Relaxed structures from a DFT study of a regular O atom near the interface of amorphous HfO2 on amorphous In3GaZn2O8

They can include metastable forms and reference structures, such as a clean host or a free molecule. Learned potentials proposed many of the starting structures, and made any amorphous part.

A reaction's end (Ga10HHf40In30O160Zn20, charge +1), relaxed in r2SCAN:
261
Lattice="11 0 0 0 11 0 0 0 26.6804" pbc="T T T"
O 4.338 5.741 0.329
In 1.716 9.254 0.27
O 5.065 0.003 0.51
Ga 0.828 4.086 0.744
O 3.468 8.262 0.725
O 10.497 5.394 0.91
In 9.615 1.837 0.955
Zn 5.065 1.872 1.078
O 0.394 7.786 1.128
O 6.995 5.298 1.429
Zn 6.896 7.389 1.427
O 7.407 9.658 1.482
O 8.844 7.342 1.583
In 9.606 9.388 1.797
O 0.573 2.614 1.912
O 0.693 10.213 1.907
In 1.869 0.956 1.994
O 1.933 5.052 1.983
In 4.856 9.506 1.963
In 3.651 6.505 2.114
Zn 7.213 0.414 2.291
In 8.874 5.262 2.339
O 3.563 2.16 2.408
Ga 0.725 6.456 2.408
O 9.226 0.405 2.478
O 6.414 2.268 2.512
Zn 5.918 4.114 2.459
O 9.132 3.196 2.761
O 5.379 7.608 2.762
O 3.122 10.411 2.933
Zn 3.018 3.797 3.287
O 2.108 7.338 3.298
O 4.592 5.017 3.47
O 5.778 10.706 3.546
O 10.501 5.913 3.667
In 1.534 9.248 3.71
Zn 4.244 0.866 3.817
O 10.26 9.084 3.892
Zn 7.742 2.433 3.966
In 10.984 3.388 3.977
O 7.883 5.617 4.238
O 0.685 1.274 4.252
In 9.942 0.124 4.51
In 5.768 6.575 4.659
In 9.236 7.371 4.673
O 1.851 3.924 4.79
O 8.003 0.687 4.943
O 7.28 8.09 4.88
In 6.637 9.94 5.322
O 3.491 1.347 5.473
O 9.783 3.646 5.64
O 7.043 3.093 5.677
O 3.837 6.904 5.676
O 1.854 9.29 5.767
Ga 8.081 4.648 5.855
In 1.536 1.182 6.216
In 2.606 5.257 6.2
O 4.745 9.704 6.339
O 6.31 5.505 6.363
O 10.666 0.041 6.513
Ga 3.359 8.458 6.528
O 9.899 7.935 6.557
Ga 4.251 0.413 6.878
Zn 5.489 3.588 6.856
In 7.627 1.429 6.953
Zn 0.319 9.172 6.969
O 7.464 10.354 7.207
O 5.561 1.566 7.404
O 3.812 4.219 7.49
O 8.815 5.31 7.451
O 1.012 5.522 7.46
In 10.57 3.974 7.658
O 2.736 0.314 7.895
O 0.848 2.257 7.923
Ga 9.153 7.046 7.941
O 9.072 2.322 8.089
Zn 6.37 6.062 8.166
O 2.864 8.08 8.277
In 10.314 0.575 8.548
O 6.332 4.082 8.802
O 7.544 7.547 8.759
O 0.508 9.757 8.859
Zn 1.475 6.705 8.954
In 7.033 9.662 9.089
Zn 2.146 1.934 9.336
O 10.433 7.012 9.281
Zn 5.409 1.293 9.397
In 4.311 4.461 9.533
In 2.653 9.803 9.502
O 4.981 10.357 9.609
O 7.276 1.194 9.706
O 9.061 10.02 9.723
In 8.006 3.348 9.758
O 10.039 4.235 9.798
O 5.269 6.437 9.809
O 3.994 2.442 9.879
O 2.645 5.62 10.239
Ga 10.523 8.784 10.235
O 10.425 1.196 10.508
O 2.333 0.449 10.737
O 1.377 8.005 10.704
Ga 9.803 5.891 10.779
In 6.998 7.052 10.999
In 3.732 7.215 11.044
In 8.518 0.544 11.236
O 1.657 2.936 11.209
O 8.002 5.249 11.19
O 6.694 9.104 11.199
O 9.172 7.641 11.305
In 10.603 3.028 11.575
O 3.568 9.153 11.634
Ga 5.173 10.118 11.574
Zn 0.748 0.362 11.78
O 8.497 2.673 11.777
In 3.591 1.912 11.91
O 4.054 4.054 12.12
In 2.034 4.767 12.123
O 10.812 9.671 12.062
O 5.469 0.889 12.239
O 10.873 5.222 12.185
O 5.353 6.769 12.521
In 1.335 8.321 12.784
Zn 8.062 4.196 12.922
O 10.829 1.492 13.143
In 9.123 8.748 13.067
O 8.185 10.72 13.094
O 2.519 6.551 13.245
Ga 4.99 5.108 13.258
O 2.679 0.975 13.574
O 5.252 9.865 13.69
O 6.406 4.113 13.82
O 10.689 7.482 13.873
O 1.196 3.861 13.986
O 7.698 7.67 14.034
Zn 5.844 8.03 13.98
Hf 6.351 0.466 14.237
Zn 3.421 10.307 14.341
O 9.256 4.49 14.433
Hf 10.981 5.563 14.387
Zn 9.711 0.56 14.472
Hf 1.246 1.932 14.614
O 2.215 8.775 14.669
O 4.325 5.322 15.005
O 5.177 1.958 15.103
Hf 3.104 6.986 15.346
O 8.062 0.518 15.405
O 0.44 10.97 15.373
Zn 8.293 6.798 15.577
O 10.362 2.338 15.739
O 4.862 8 15.667
Hf 5.785 3.919 15.783
O 1.472 5.892 15.858
O 2.39 2.347 16.233
O 5.839 10.798 16.184
O 9.966 5.996 16.252
O 3.093 10.725 16.274
O 7.428 2.833 16.434
O 7.024 5.432 16.375
H 10.46 1.797 16.536
Hf 9.147 3.969 16.497
Hf 1.345 9.742 16.678
Hf 4.302 1.221 16.858
O 7.606 7.981 17.044
Hf 5.77 8.97 17.197
Hf 7.75 0.942 17.332
O 4.573 3.437 17.331
O 2.455 7.857 17.271
O 10.768 8.323 17.376
O 0.101 4.119 17.561
Hf 0.628 6.452 17.669
O 9.457 10.726 17.672
Hf 2.013 3.347 17.9
O 9.255 2.123 18.205
O 5.904 1.3 18.317
O 8.607 4.709 18.263
Hf 7.038 6.079 18.346
Hf 9.014 8.842 18.346
O 5.282 7.413 18.421
O 4.461 9.931 18.519
O 7.198 10.056 18.522
O 1.266 10.693 18.465
O 3.335 1.899 18.679
O 2.158 5.211 18.712
O 0.871 2.161 19.104
Hf 10.466 0.577 19.26
O 5.95 4.837 19.302
Hf 5.211 3.023 19.445
Hf 10.061 3.702 19.449
Hf 3.581 8.175 19.391
O 10.667 5.887 19.502
O 8.322 7.218 19.49
O 1.471 7.741 19.738
O 9.992 9.509 20.001
Hf 5.88 10.721 20.047
Hf 2.484 0.693 20.1
O 6.812 2.468 20.49
Hf 1.516 5.798 20.648
O 4.498 1.058 20.73
O 9.809 1.962 20.701
O 8.719 4.51 20.747
O 3.61 6.595 20.657
O 2.698 9.726 20.737
O 5.061 9.052 20.903
O 0.619 0.199 21.012
O 0.485 4.004 21.037
O 4.266 3.71 21.135
Hf 9.277 6.364 21.15
Hf 0.686 9.086 21.207
O 7.314 10.676 21.389
O 2.278 1.941 21.721
O 0.087 6.995 21.878
Hf 7.478 3.492 21.997
Hf 0.295 2.156 22.103
O 8.014 7.63 22.092
Hf 4.386 5.51 22.226
O 6.402 5.214 22.374
O 2.246 5.652 22.54
Hf 3.893 9.144 22.604
Hf 4.136 2.163 22.657
Hf 8.193 9.543 22.673
O 1.951 8.573 22.824
O 10.21 9.411 22.799
O 4.18 0.043 23.114
O 8.849 5.386 23.087
O 6.179 2.366 23.246
O 8.898 2.621 23.271
O 4.796 7.378 23.272
O 4.025 4.064 23.624
O 0.589 0.685 23.728
O 0.434 3.266 23.819
Hf 7.249 6.599 23.808
Hf 1.342 6.875 23.842
O 7.263 8.66 24.269
O 8.609 10.932 24.254
Hf 9.716 4.215 24.546
O 3.206 1.847 24.56
Hf 7.515 1.711 24.68
Hf 10.497 10.255 24.702
O 6.124 0.197 24.918
O 10.921 5.915 24.91
O 3.74 9.204 24.856
O 5.746 5.795 24.995
O 2.796 6.31 25.055
O 0.577 8.51 25.243
Hf 4.118 0.127 25.264
Hf 1.168 1.899 25.278
O 8.035 3.518 25.485
O 8.392 6.271 25.498
Hf 3.858 4.312 25.6
Hf 4.48 7.385 25.6
Hf 7.268 9.902 26.087
O 10.837 0.57 26.209
O 10.59 3.126 26.198
O 9.277 9.156 26.22
O 5.292 3.141 26.344
O 2.164 3.514 26.285
Zn 6.754 4.693 26.305
Hf 10.018 7.118 26.36
O 2.378 0.316 26.509
O 7.92 0.97 26.639
O 6.037 8.289 26.561

A reaction's end (Ga10HHf40In30O160Zn20, charge +1), relaxed in r2SCAN:
261
Lattice="11 0 0 0 11 0 0 0 26.6804" pbc="T T T"
O 4.337 5.721 0.34
In 1.72 9.239 0.277
O 5.059 10.995 0.521
O 3.471 8.245 0.734
Ga 0.836 4.073 0.751
O 10.502 5.379 0.914
In 9.62 1.826 0.961
Zn 5.055 1.864 1.086
O 0.398 7.773 1.137
O 6.993 5.288 1.437
Zn 6.899 7.377 1.43
O 7.408 9.639 1.484
O 8.847 7.327 1.587
In 9.607 9.376 1.8
O 0.572 2.606 1.918
O 0.694 10.203 1.912
In 1.868 0.947 2.003
O 1.934 5.039 1.995
In 4.858 9.496 1.969
In 3.651 6.492 2.122
Zn 7.212 0.41 2.27
In 8.874 5.253 2.344
O 3.559 2.155 2.417
Ga 0.727 6.444 2.416
O 9.225 0.393 2.479
O 6.412 2.264 2.512
Zn 5.912 4.109 2.468
O 9.132 3.19 2.768
O 5.38 7.598 2.764
O 3.125 10.402 2.939
Zn 3.018 3.786 3.309
O 2.109 7.325 3.309
O 4.589 5.011 3.484
O 5.785 10.702 3.543
O 10.501 5.903 3.673
In 1.534 9.238 3.709
Zn 4.249 0.857 3.819
O 10.259 9.08 3.895
Zn 7.734 2.431 3.966
In 10.982 3.394 3.982
O 0.686 1.279 4.247
O 7.882 5.623 4.242
In 9.944 0.124 4.507
In 5.767 6.581 4.664
In 9.234 7.37 4.675
O 1.848 3.922 4.811
O 8.006 0.695 4.944
O 7.28 8.094 4.889
In 6.642 9.947 5.324
O 3.499 1.359 5.47
O 9.785 3.667 5.646
O 7.042 3.104 5.677
O 3.839 6.918 5.681
O 1.853 9.303 5.763
Ga 8.079 4.657 5.86
In 1.54 1.2 6.207
In 2.604 5.275 6.207
O 4.747 9.719 6.339
O 6.305 5.514 6.369
O 10.668 0.058 6.508
Ga 3.358 8.476 6.525
O 9.895 7.947 6.556
Ga 4.253 0.426 6.88
Zn 5.483 3.602 6.863
In 7.63 1.443 6.95
Zn 0.316 9.185 6.963
O 7.475 10.368 7.205
O 5.563 1.583 7.405
O 3.807 4.239 7.503
O 8.806 5.328 7.459
O 1.009 5.56 7.463
In 10.581 4.001 7.653
O 2.733 0.331 7.892
O 0.855 2.279 7.911
Ga 9.139 7.068 7.94
O 9.074 2.343 8.086
Zn 6.351 6.084 8.166
O 2.851 8.104 8.269
In 10.33 0.602 8.541
O 6.319 4.102 8.803
O 7.527 7.582 8.752
O 0.502 9.777 8.848
Zn 1.474 6.741 8.962
In 7.04 9.719 9.098
Zn 2.158 1.944 9.321
O 10.407 7.048 9.293
Zn 5.412 1.332 9.399
In 2.639 9.812 9.499
In 4.299 4.482 9.55
O 4.979 10.386 9.594
O 7.276 1.193 9.694
In 8.016 3.388 9.726
O 9.064 10.04 9.745
O 10.057 4.267 9.784
O 5.267 6.455 9.831
O 3.995 2.46 9.891
O 2.644 5.675 10.238
Ga 10.526 8.819 10.241
O 10.454 1.212 10.498
O 2.336 0.465 10.729
O 1.335 8.046 10.715
Ga 9.807 5.921 10.775
In 7.014 7.097 10.952
O 8.007 5.284 11.149
In 3.764 7.211 11.119
In 8.544 0.596 11.229
O 1.672 2.984 11.18
O 6.685 9.145 11.219
O 9.151 7.67 11.346
In 10.622 3.053 11.546
Ga 5.146 10.15 11.535
O 3.558 9.167 11.613
O 8.512 2.716 11.729
Zn 0.784 0.403 11.825
In 3.549 1.95 11.928
O 4.059 4.11 12.084
In 2.031 4.81 12.112
O 10.807 9.719 12.082
O 5.418 0.903 12.247
O 10.876 5.257 12.176
O 5.465 6.793 12.565
In 1.349 8.357 12.791
Zn 8.059 4.22 12.868
O 10.847 1.543 13.118
In 9.144 8.834 13.067
O 8.114 10.867 13.098
Ga 5.006 5.124 13.25
O 2.625 6.609 13.187
O 2.589 1.02 13.567
O 6.398 4.058 13.746
O 5.186 9.9 13.706
O 10.705 7.512 13.867
O 1.224 3.944 13.971
Zn 5.88 8.086 13.987
Hf 6.303 0.454 14.181
O 7.76 8.056 14.319
Zn 3.337 10.394 14.343
O 9.179 4.629 14.393
Hf 10.968 5.601 14.381
Zn 9.794 0.733 14.57
Hf 1.177 2.051 14.697
O 2.239 8.773 14.683
O 5.13 1.921 15.048
O 4.353 5.293 15.004
Hf 3.14 6.992 15.352
O 0.47 10.939 15.379
O 8.199 0.097 15.497
H 8.263 10.129 15.53
O 10.359 2.395 15.62
Zn 8.309 6.755 15.584
Hf 5.82 3.863 15.718
O 4.897 7.987 15.669
O 1.481 5.925 15.833
O 2.452 2.399 16.238
O 7.506 2.607 16.217
O 5.892 10.808 16.192
O 7.041 5.353 16.338
O 9.992 5.95 16.266
O 3.107 10.733 16.302
Hf 9.206 3.862 16.403
Hf 1.353 9.741 16.679
Hf 4.343 1.212 16.865
O 7.616 7.916 17.095
Hf 5.785 8.935 17.223
O 4.754 3.354 17.332
O 2.493 7.834 17.286
Hf 7.769 0.906 17.432
O 10.778 8.286 17.393
O 0.089 4.067 17.567
Hf 0.64 6.422 17.666
O 9.455 10.653 17.725
Hf 1.961 3.297 17.93
O 8.579 4.58 18.207
O 9.186 2.045 18.306
Hf 7.062 5.996 18.336
O 5.948 1.256 18.369
O 5.281 7.372 18.41
Hf 9.03 8.77 18.392
O 4.476 9.897 18.531
O 1.274 10.66 18.485
O 7.205 10.002 18.551
O 3.349 1.89 18.681
O 2.16 5.161 18.707
O 0.857 2.113 19.134
Hf 10.471 0.531 19.282
O 5.944 4.829 19.347
Hf 10.028 3.657 19.446
Hf 3.58 8.131 19.378
Hf 5.231 3.001 19.468
O 10.659 5.851 19.491
O 8.314 7.137 19.505
O 1.471 7.699 19.736
O 9.991 9.447 20.045
Hf 2.496 0.658 20.1
Hf 5.883 10.673 20.078
O 6.816 2.457 20.526
Hf 1.512 5.76 20.65
O 3.605 6.556 20.649
O 4.506 1.024 20.738
O 9.818 1.923 20.735
O 8.7 4.483 20.732
O 2.711 9.687 20.739
O 5.074 9.009 20.922
O 0.633 0.156 21.025
O 0.474 3.979 21.037
O 4.261 3.68 21.145
Hf 9.284 6.323 21.163
Hf 0.702 9.047 21.219
O 7.334 10.651 21.399
O 2.288 1.909 21.719
O 0.097 6.959 21.882
Hf 7.488 3.48 22.03
Hf 0.31 2.129 22.109
O 8.034 7.6 22.104
Hf 4.386 5.482 22.222
O 6.399 5.193 22.393
O 2.249 5.621 22.541
Hf 3.9 9.116 22.612
Hf 4.143 2.138 22.665
Hf 8.212 9.515 22.681
O 1.96 8.542 22.834
O 10.227 9.379 22.819
O 4.189 0.017 23.121
O 8.843 5.338 23.086
O 6.182 2.347 23.266
O 8.899 2.594 23.299
O 4.793 7.349 23.282
O 4.029 4.043 23.629
O 0.599 0.662 23.739
O 0.439 3.243 23.825
Hf 7.25 6.576 23.817
Hf 1.348 6.845 23.846
O 7.267 8.636 24.27
O 8.614 10.906 24.266
O 3.21 1.824 24.564
Hf 9.722 4.188 24.56
Hf 7.518 1.69 24.698
Hf 10.505 10.234 24.712
O 6.128 0.172 24.93
O 10.924 5.892 24.912
O 3.742 9.182 24.866
O 5.752 5.776 25.011
O 2.799 6.282 25.062
Hf 4.122 0.105 25.271
Hf 1.173 1.878 25.286
O 0.584 8.485 25.254
O 8.043 3.495 25.509
O 8.402 6.253 25.496
Hf 3.862 4.294 25.604
Hf 4.481 7.363 25.609
Hf 7.276 9.876 26.087
O 10.839 0.554 26.218
O 10.599 3.11 26.205
O 9.284 9.136 26.227
O 5.298 3.122 26.346
O 2.17 3.494 26.294
Zn 6.756 4.669 26.317
Hf 10.026 7.099 26.365
O 2.379 0.299 26.514
O 6.04 8.272 26.562
O 7.922 0.948 26.655

A reaction's end (Ga10HHf40In30O160Zn20, charge +1), relaxed in r2SCAN:
261
Lattice="11 0 0 0 11 0 0 0 26.6804" pbc="T T T"
O 4.346 5.733 0.336
In 1.723 9.245 0.278
O 5.066 0.005 0.525
O 3.475 8.253 0.729
Ga 0.835 4.077 0.751
O 10.503 5.383 0.915
In 9.623 1.829 0.96
Zn 5.056 1.873 1.092
O 0.404 7.774 1.134
O 6.997 5.292 1.43
Zn 6.901 7.38 1.429
O 7.414 9.647 1.482
O 8.85 7.333 1.584
In 9.608 9.381 1.8
O 0.572 2.608 1.917
O 0.692 10.205 1.911
In 1.866 0.949 2.007
O 1.936 5.043 1.992
In 4.857 9.5 1.968
In 3.652 6.497 2.117
Zn 7.211 0.414 2.271
In 8.875 5.255 2.341
O 3.558 2.157 2.419
Ga 0.728 6.447 2.416
O 9.224 0.399 2.482
O 6.413 2.267 2.517
Zn 5.92 4.114 2.465
O 9.129 3.191 2.764
O 5.382 7.602 2.763
O 3.122 10.402 2.939
Zn 3.018 3.792 3.305
O 2.111 7.329 3.306
O 4.59 5.013 3.475
O 5.782 10.704 3.542
O 10.5 5.906 3.672
In 1.531 9.239 3.711
Zn 4.247 0.859 3.819
O 10.256 9.079 3.894
Zn 7.739 2.427 3.972
In 10.978 3.389 3.979
O 0.681 1.274 4.246
O 7.877 5.62 4.237
In 9.937 0.122 4.51
In 5.76 6.579 4.663
In 9.229 7.368 4.673
O 1.843 3.92 4.804
O 7.274 8.091 4.89
O 8.001 0.69 4.955
In 6.635 9.944 5.322
O 3.489 1.349 5.469
O 9.773 3.653 5.638
O 7.031 3.096 5.678
O 3.83 6.907 5.681
O 1.845 9.29 5.766
Ga 8.067 4.651 5.854
In 1.532 1.196 6.207
In 2.592 5.268 6.208
O 4.737 9.707 6.338
O 6.297 5.508 6.365
O 10.666 0.047 6.506
Ga 3.35 8.463 6.528
O 9.886 7.943 6.556
Ga 4.241 0.414 6.878
Zn 5.471 3.595 6.856
In 7.609 1.438 6.966
Zn 0.31 9.175 6.968
O 7.446 10.362 7.21
O 5.542 1.577 7.407
O 8.801 5.319 7.446
O 3.795 4.226 7.497
O 0.997 5.544 7.464
In 10.562 3.988 7.649
O 2.72 0.32 7.889
O 0.842 2.272 7.912
Ga 9.132 7.056 7.937
O 9.066 2.334 8.086
Zn 6.346 6.07 8.168
O 2.843 8.091 8.273
In 10.315 0.589 8.533
O 6.311 4.097 8.798
O 7.522 7.555 8.757
O 0.485 9.766 8.857
Zn 1.455 6.728 8.962
In 6.998 9.659 9.081
Zn 2.149 1.938 9.315
O 10.398 7.031 9.286
Zn 5.378 1.31 9.403
In 4.294 4.469 9.542
In 2.625 9.805 9.499
O 4.959 10.372 9.6
O 7.247 1.243 9.69
In 7.992 3.376 9.745
O 9.031 10.029 9.71
O 10.025 4.263 9.784
O 5.262 6.443 9.825
O 3.972 2.454 9.896
O 2.636 5.651 10.233
Ga 10.498 8.803 10.245
O 10.42 1.198 10.495
O 2.315 0.461 10.724
O 1.323 8.021 10.708
Ga 9.79 5.924 10.782
In 6.997 7.077 11.003
In 3.744 7.21 11.082
In 8.498 0.561 11.184
O 1.647 2.968 11.192
O 7.994 5.267 11.173
O 6.654 9.121 11.193
O 9.151 7.673 11.337
In 10.598 3.049 11.517
O 3.527 9.159 11.611
Ga 5.13 10.133 11.565
Zn 0.756 0.382 11.804
O 8.5 2.689 11.774
In 3.521 1.919 11.938
O 4.034 4.067 12.111
In 2.022 4.8 12.105
O 10.794 9.707 12.073
O 10.865 5.247 12.177
O 5.39 0.894 12.25
O 5.38 6.764 12.542
In 1.337 8.36 12.782
Zn 8.044 4.221 12.897
O 8.112 10.792 13.047
O 10.838 1.537 13.111
In 9.123 8.823 13.099
O 2.562 6.596 13.203
Ga 4.992 5.092 13.254
O 2.527 0.978 13.585
O 5.187 9.854 13.684
O 6.399 4.085 13.813
O 10.694 7.524 13.87
O 1.219 3.942 13.982
Zn 5.851 8.046 13.987
O 7.713 7.748 14.083
Hf 6.302 0.441 14.231
Zn 9.466 1.011 14.303
Zn 3.357 10.367 14.33
O 9.196 4.601 14.409
Hf 10.963 5.62 14.374
Hf 1.138 2.083 14.69
O 2.217 8.782 14.689
O 4.311 5.293 14.992
O 5.167 1.938 15.104
Hf 3.135 6.974 15.313
O 8.038 0.489 15.39
O 0.337 10.855 15.54
O 10.344 2.374 15.615
Zn 8.277 6.733 15.562
O 4.886 7.97 15.682
Hf 5.798 3.91 15.788
O 1.48 5.93 15.828
H 10.606 0.042 16.169
O 2.411 2.35 16.235
O 5.827 10.761 16.181
O 9.991 5.962 16.256
O 3.093 10.727 16.285
O 7.463 2.826 16.402
Hf 9.24 3.88 16.43
O 6.946 5.464 16.381
Hf 1.488 9.608 16.803
Hf 4.331 1.202 16.868
O 7.653 7.956 17.051
Hf 5.818 8.935 17.201
Hf 7.792 0.938 17.331
O 4.604 3.405 17.343
O 2.524 7.831 17.288
O 10.822 8.271 17.416
O 0.141 4.087 17.562
O 9.52 10.701 17.627
Hf 0.629 6.376 17.664
Hf 2.041 3.305 17.925
O 8.642 4.66 18.212
O 5.944 1.284 18.317
O 9.235 2.077 18.267
Hf 9.053 8.817 18.342
Hf 7.092 6.032 18.352
O 5.337 7.399 18.449
O 4.503 9.906 18.526
O 7.251 10.055 18.516
O 1.32 10.624 18.519
O 3.364 1.862 18.691
O 2.178 5.183 18.708
O 0.895 2.117 19.115
Hf 10.487 0.565 19.265
O 5.987 4.808 19.314
Hf 10.059 3.677 19.439
Hf 3.66 8.149 19.441
Hf 5.243 3.001 19.459
O 10.691 5.863 19.504
O 8.369 7.199 19.491
O 1.53 7.727 19.77
O 10.017 9.508 19.999
Hf 5.914 10.709 20.044
Hf 2.513 0.67 20.126
O 6.836 2.437 20.507
Hf 1.543 5.778 20.65
O 4.53 1.034 20.742
O 9.83 1.943 20.717
O 8.719 4.5 20.726
O 3.654 6.542 20.659
O 2.737 9.715 20.775
O 5.09 9.031 20.917
O 0.642 0.186 21.027
O 0.5 3.986 21.033
O 4.297 3.687 21.148
Hf 9.303 6.343 21.155
Hf 0.717 9.073 21.211
O 7.339 10.652 21.391
O 2.304 1.929 21.734
O 0.111 6.978 21.879
Hf 7.505 3.475 22.004
Hf 0.319 2.145 22.108
O 8.038 7.608 22.096
Hf 4.409 5.487 22.247
O 6.423 5.193 22.388
O 2.265 5.636 22.543
Hf 3.912 9.138 22.625
Hf 4.161 2.147 22.671
Hf 8.216 9.521 22.676
O 1.97 8.56 22.839
O 10.232 9.392 22.803
O 4.203 0.036 23.13
O 8.869 5.358 23.081
O 6.201 2.353 23.256
O 8.917 2.603 23.281
O 4.809 7.364 23.28
O 4.039 4.043 23.637
O 0.609 0.67 23.737
O 0.451 3.253 23.826
Hf 7.269 6.58 23.812
Hf 1.357 6.859 23.843
O 7.281 8.64 24.27
O 8.624 10.913 24.258
O 3.221 1.834 24.575
Hf 9.733 4.2 24.554
Hf 7.534 1.694 24.687
Hf 10.515 10.241 24.704
O 6.139 0.182 24.931
O 10.938 5.901 24.915
O 3.755 9.195 24.866
O 5.761 5.783 25.001
O 2.81 6.293 25.057
Hf 4.131 0.118 25.281
Hf 1.18 1.885 25.287
O 0.59 8.495 25.25
O 8.049 3.502 25.492
O 8.412 6.252 25.495
Hf 3.864 4.301 25.611
Hf 4.493 7.372 25.604
Hf 7.286 9.883 26.086
O 10.845 0.558 26.213
O 10.602 3.114 26.203
O 9.292 9.142 26.224
O 2.173 3.501 26.297
Zn 6.763 4.673 26.309
O 5.3 3.135 26.357
Hf 10.033 7.106 26.364
O 2.384 0.304 26.519
O 7.933 0.955 26.648
O 6.048 8.28 26.561
